Relaxed structures from a DFT study of TaCl5 adsorbed on Si(111), with one CH3 on each top Si atom

They can include metastable forms and reference structures, such as a clean host or a free molecule. Learned potentials proposed many of the starting structures, and made any amorphous part.

A slab (C9Cl5H36Si54Ta), relaxed in r2SCAN+rVV10 with the first 27 atoms held:
105
Lattice="11.531 0 0 -5.7655 9.9862 0 0 0 32" pbc="T T F"
H 1.919 1.111 5
H 5.762 1.111 5
H 9.606 1.111 5
H -0.003 4.44 5
H 3.841 4.44 5
H 7.684 4.44 5
H -1.925 7.769 5
H 1.919 7.769 5
H 5.762 7.769 5
Si 1.922 1.11 6.495
Si 5.766 1.11 6.495
Si 9.609 1.11 6.495
Si 0 4.438 6.495
Si 3.844 4.438 6.495
Si 7.687 4.438 6.495
Si -1.922 7.767 6.495
Si 1.922 7.767 6.495
Si 5.766 7.767 6.495
Si 0 0 7.28
Si 3.844 0 7.28
Si 7.687 0 7.28
Si -1.922 3.329 7.28
Si 1.922 3.329 7.28
Si 5.766 3.329 7.28
Si -3.844 6.657 7.28
Si 0 6.657 7.28
Si 3.844 6.657 7.28
Si 0.001 0 9.628
Si 3.842 0.001 9.629
Si 7.687 -0.001 9.628
Si -1.921 3.329 9.628
Si 1.922 3.329 9.628
Si 5.766 3.329 9.629
Si -3.845 6.658 9.63
Si 0 6.657 9.628
Si 3.844 6.658 9.629
Si 0.001 2.219 10.416
Si 3.843 2.22 10.416
Si 7.689 2.218 10.412
Si -1.922 5.548 10.414
Si 1.923 5.547 10.413
Si 5.765 5.548 10.417
Si -3.844 8.877 10.419
Si -0.002 8.876 10.41
Si 3.845 8.877 10.414
Si 0.002 2.219 12.766
Si 3.843 2.217 12.767
Si 7.69 2.217 12.76
Si -1.923 5.549 12.763
Si 1.92 5.55 12.762
Si 5.767 5.548 12.768
Si -3.846 8.876 12.77
Si -0.005 8.876 12.757
Si 3.845 8.877 12.763
Si 5.769 1.107 13.548
Si 1.918 7.772 13.545
Si 1.922 1.109 13.563
Si 9.611 1.109 13.558
Si -0.001 4.44 13.554
Si 3.842 4.438 13.553
Si 7.69 4.434 13.553
Si -1.923 7.766 13.558
Si 5.762 7.766 13.563
C 1.925 7.768 15.446
C 1.931 1.111 15.469
C 5.77 1.101 15.45
C 9.614 1.109 15.463
C 0.01 4.435 15.457
C 3.84 4.442 15.469
C 7.691 4.424 15.456
C -1.917 7.761 15.463
C 5.763 7.759 15.469
H 6.379 0.284 15.842
H 4.758 0.98 15.84
H 6.169 2.035 15.848
H 0.602 3.601 15.837
H 4.449 3.618 15.849
H 8.312 3.615 15.845
H 2.821 4.327 15.845
H 6.682 4.284 15.846
H 4.25 5.381 15.846
H -1.307 6.942 15.85
H 2.537 6.95 15.826
H 0.917 7.642 15.848
H 2.331 8.699 15.844
H 2.535 0.29 15.859
H 10.215 0.285 15.852
H 0.92 1.002 15.867
H 8.602 1.001 15.857
H 2.343 2.043 15.861
H 10.029 2.04 15.853
H -1.001 4.334 15.858
H 0.438 5.356 15.857
H 8.074 5.364 15.857
H 6.368 6.937 15.856
H -2.928 7.641 15.857
H 4.752 7.643 15.866
H -1.512 8.695 15.857
H 6.173 8.69 15.865
Cl 4.649 2.291 18.62
Cl 1.721 3.527 18.589
Cl 5.865 5.235 18.551
Cl 2.934 6.468 18.64
Ta 3.799 4.38 19.123
Cl 3.818 4.377 21.354

A slab (C9Cl5H36Si54Ta), relaxed in r2SCAN+rVV10 with the first 27 atoms held:
105
Lattice="11.531 0 0 -5.7655 9.9862 0 0 0 32" pbc="T T F"
H 1.919 1.111 5
H 5.762 1.111 5
H 9.606 1.111 5
H -0.003 4.44 5
H 3.841 4.44 5
H 7.684 4.44 5
H -1.925 7.769 5
H 1.919 7.769 5
H 5.762 7.769 5
Si 1.922 1.11 6.495
Si 5.766 1.11 6.495
Si 9.609 1.11 6.495
Si 0 4.438 6.495
Si 3.844 4.438 6.495
Si 7.687 4.438 6.495
Si -1.922 7.767 6.495
Si 1.922 7.767 6.495
Si 5.766 7.767 6.495
Si 0 0 7.28
Si 3.844 0 7.28
Si 7.687 0 7.28
Si -1.922 3.329 7.28
Si 1.922 3.329 7.28
Si 5.766 3.329 7.28
Si -3.844 6.657 7.28
Si 0 6.657 7.28
Si 3.844 6.657 7.28
Si 0 0 9.628
Si 3.843 0 9.628
Si 7.687 0 9.628
Si -1.922 3.329 9.629
Si 1.922 3.329 9.628
Si 5.765 3.328 9.628
Si -3.844 6.657 9.629
Si -0.001 6.657 9.629
Si 3.844 6.657 9.629
Si 0 2.22 10.415
Si 3.843 2.219 10.416
Si 7.687 2.219 10.415
Si -1.922 5.547 10.416
Si 1.922 5.548 10.416
Si 5.766 5.547 10.416
Si -3.844 8.877 10.414
Si 0 8.877 10.414
Si 3.844 8.876 10.413
Si 0.001 2.218 12.765
Si 3.843 2.218 12.765
Si 7.687 2.217 12.764
Si -1.923 5.544 12.766
Si 1.922 5.545 12.765
Si 5.767 5.545 12.766
Si -3.843 8.876 12.763
Si -0.001 8.876 12.762
Si 3.845 8.876 12.762
Si 1.922 1.108 13.558
Si 5.765 1.109 13.554
Si 9.61 1.109 13.553
Si 0 4.437 13.559
Si 3.844 4.437 13.559
Si 7.687 4.434 13.561
Si -1.922 7.764 13.553
Si 1.922 7.766 13.55
Si 5.767 7.765 13.553
C 1.922 1.109 15.464
C 5.769 1.113 15.458
C 9.612 1.106 15.456
C -0.001 4.438 15.464
C 3.842 4.439 15.465
C 7.688 4.433 15.467
C -1.921 7.775 15.457
C 1.918 7.777 15.456
C 5.764 7.764 15.458
H 6.381 0.299 15.849
H 10.222 0.289 15.845
H 6.174 2.048 15.849
H 0.906 7.645 15.843
H 4.75 7.638 15.842
H -1.524 8.719 15.835
H 2.303 8.726 15.833
H 2.528 0.29 15.856
H 0.909 0.995 15.855
H 4.76 0.992 15.857
H 8.602 0.986 15.851
H 2.329 2.043 15.854
H 10.014 2.041 15.853
H 0.604 3.618 15.856
H 4.446 3.62 15.858
H 8.281 3.605 15.859
H -1.014 4.324 15.855
H 2.829 4.328 15.855
H 6.674 4.33 15.858
H 0.407 5.372 15.856
H 4.25 5.373 15.855
H 8.106 5.361 15.858
H 6.375 6.95 15.852
H -1.303 6.968 15.856
H 2.54 6.976 15.86
H -2.931 7.652 15.852
H 6.157 8.702 15.853
Cl -0.113 8.843 18.519
Cl 3.902 8.835 18.529
Cl 7.664 1.381 18.718
Ta 1.893 9.189 19.535
Cl 1.885 6.981 20.249
Cl 1.89 9.937 21.668

A slab (C9Cl5H36Si54Ta), relaxed in r2SCAN+rVV10 with the first 27 atoms held:
105
Lattice="11.531 0 0 -5.7655 9.9862 0 0 0 32" pbc="T T F"
H 1.919 1.111 5
H 5.762 1.111 5
H 9.606 1.111 5
H -0.003 4.44 5
H 3.841 4.44 5
H 7.684 4.44 5
H -1.925 7.769 5
H 1.919 7.769 5
H 5.762 7.769 5
Si 1.922 1.11 6.495
Si 5.766 1.11 6.495
Si 9.609 1.11 6.495
Si 0 4.438 6.495
Si 3.844 4.438 6.495
Si 7.687 4.438 6.495
Si -1.922 7.767 6.495
Si 1.922 7.767 6.495
Si 5.766 7.767 6.495
Si 0 0 7.28
Si 3.844 0 7.28
Si 7.687 0 7.28
Si -1.922 3.329 7.28
Si 1.922 3.329 7.28
Si 5.766 3.329 7.28
Si -3.844 6.657 7.28
Si 0 6.657 7.28
Si 3.844 6.657 7.28
Si 0 0 9.629
Si 3.843 0 9.629
Si 7.687 0.001 9.629
Si -1.922 3.33 9.628
Si 1.922 3.331 9.628
Si 5.765 3.331 9.628
Si -3.844 6.657 9.629
Si 0 6.658 9.629
Si 3.843 6.657 9.629
Si 0 2.221 10.412
Si 3.843 2.221 10.412
Si 7.686 2.221 10.411
Si -1.922 5.549 10.416
Si 1.921 5.549 10.418
Si 5.764 5.55 10.418
Si -3.844 8.876 10.415
Si 0 8.877 10.415
Si 3.843 8.876 10.414
Si 0.002 2.221 12.759
Si 3.844 2.221 12.761
Si 7.684 2.221 12.759
Si -1.923 5.547 12.766
Si 1.921 5.549 12.769
Si 5.764 5.551 12.769
Si -3.844 8.874 12.764
Si 0 8.874 12.765
Si 3.843 8.874 12.762
Si 1.924 1.109 13.548
Si 5.764 1.108 13.549
Si 9.608 1.11 13.539
Si -0.002 4.438 13.559
Si 3.843 4.439 13.559
Si 7.686 4.439 13.556
Si -1.923 7.766 13.558
Si 1.922 7.768 13.562
Si 5.764 7.77 13.563
C 9.607 1.12 15.441
C 1.92 1.106 15.452
C 5.765 1.121 15.453
C 0 4.434 15.465
C 3.842 4.439 15.465
C 7.691 4.441 15.461
C -1.92 7.768 15.464
C 1.924 7.775 15.468
C 5.759 7.776 15.468
H 2.536 0.296 15.846
H 10.238 0.327 15.843
H 0.907 0.972 15.833
H 4.755 0.995 15.849
H 8.599 0.975 15.832
H 2.305 2.047 15.849
H 6.156 2.068 15.828
H 9.983 2.073 15.818
H 6.387 0.32 15.856
H 0.599 3.609 15.854
H 4.448 3.621 15.857
H 8.299 3.623 15.85
H -1.012 4.327 15.86
H 2.829 4.323 15.855
H 6.681 4.322 15.858
H 0.415 5.364 15.858
H 4.247 5.374 15.855
H 8.097 5.376 15.852
H -1.317 6.946 15.855
H 2.528 6.956 15.862
H 6.36 6.956 15.864
H -2.933 7.657 15.856
H 0.912 7.663 15.86
H 4.745 7.668 15.858
H -1.509 8.7 15.853
H 2.334 8.708 15.858
H 6.167 8.71 15.86
Cl 0.064 1.862 18.494
Cl 7.554 2.098 18.473
Cl 3.659 9.464 18.788
Ta 9.552 1.694 19.484
Cl -1.85 3.944 20.038
Cl 9.503 1.086 21.657

A slab (C9Cl5H36Si54Ta), relaxed in r2SCAN+rVV10 with the first 27 atoms held:
105
Lattice="11.531 0 0 -5.7655 9.9862 0 0 0 32" pbc="T T F"
H 1.919 1.111 5
H 5.762 1.111 5
H 9.606 1.111 5
H -0.003 4.44 5
H 3.841 4.44 5
H 7.684 4.44 5
H -1.925 7.769 5
H 1.919 7.769 5
H 5.762 7.769 5
Si 1.922 1.11 6.495
Si 5.766 1.11 6.495
Si 9.609 1.11 6.495
Si 0 4.438 6.495
Si 3.844 4.438 6.495
Si 7.687 4.438 6.495
Si -1.922 7.767 6.495
Si 1.922 7.767 6.495
Si 5.766 7.767 6.495
Si 0 0 7.28
Si 3.844 0 7.28
Si 7.687 0 7.28
Si -1.922 3.329 7.28
Si 1.922 3.329 7.28
Si 5.766 3.329 7.28
Si -3.844 6.657 7.28
Si 0 6.657 7.28
Si 3.844 6.657 7.28
Si 0 -0.001 9.629
Si 3.844 -0.001 9.629
Si -1.922 3.328 9.629
Si 1.922 3.328 9.629
Si 5.765 3.329 9.629
Si -3.844 6.658 9.628
Si 0.001 6.659 9.628
Si 3.843 6.659 9.628
Si 1.922 9.985 9.629
Si 0 2.218 10.415
Si 3.844 2.218 10.415
Si 7.687 2.218 10.414
Si -1.921 5.549 10.411
Si 1.922 5.549 10.413
Si 5.764 5.549 10.412
Si -3.844 8.876 10.417
Si 0 8.877 10.418
Si 3.843 8.877 10.418
Si 0.001 2.216 12.764
Si 3.844 2.215 12.765
Si 7.688 2.215 12.762
Si -1.918 5.549 12.759
Si 1.923 5.549 12.762
Si 5.764 5.548 12.759
Si -3.844 8.874 12.768
Si 0 8.877 12.769
Si 3.844 8.877 12.77
Si 0.003 4.436 13.549
Si 7.689 4.438 13.538
Si 1.922 1.108 13.559
Si 5.767 1.11 13.562
Si 9.609 1.11 13.562
Si 3.843 4.436 13.55
Si -1.922 7.765 13.559
Si 1.922 7.766 13.56
Si 5.765 7.765 13.56
C 7.689 4.444 15.439
C 1.924 1.109 15.464
C 5.768 1.115 15.468
C 9.604 1.115 15.468
C 0 4.433 15.453
C 3.845 4.445 15.454
C -1.921 7.759 15.465
C 1.92 7.765 15.465
C 5.766 7.761 15.467
H 0.616 3.622 15.846
H 8.324 3.651 15.838
H -1.013 4.3 15.836
H 2.835 4.323 15.85
H 6.681 4.291 15.829
H 0.388 5.373 15.85
H 4.243 5.388 15.834
H 8.059 5.397 15.822
H 2.528 0.288 15.855
H 6.373 0.296 15.862
H 10.207 0.295 15.863
H 0.911 0.996 15.856
H 4.756 1.003 15.86
H 8.591 1.005 15.857
H 2.333 2.042 15.854
H 6.178 2.048 15.86
H 10.011 2.049 15.861
H 4.462 3.638 15.852
H -1.32 6.935 15.852
H 2.527 6.947 15.857
H 6.367 6.937 15.856
H -2.934 7.648 15.859
H 0.908 7.649 15.855
H 4.754 7.651 15.86
H -1.509 8.689 15.86
H 2.326 8.7 15.857
H 6.179 8.692 15.86
Cl 5.653 5.074 18.538
Cl -1.856 5.205 18.52
Cl 7.746 2.606 18.708
Ta 7.681 4.782 19.53
Cl -3.921 6.988 20.247
Cl 7.719 4.03 21.66
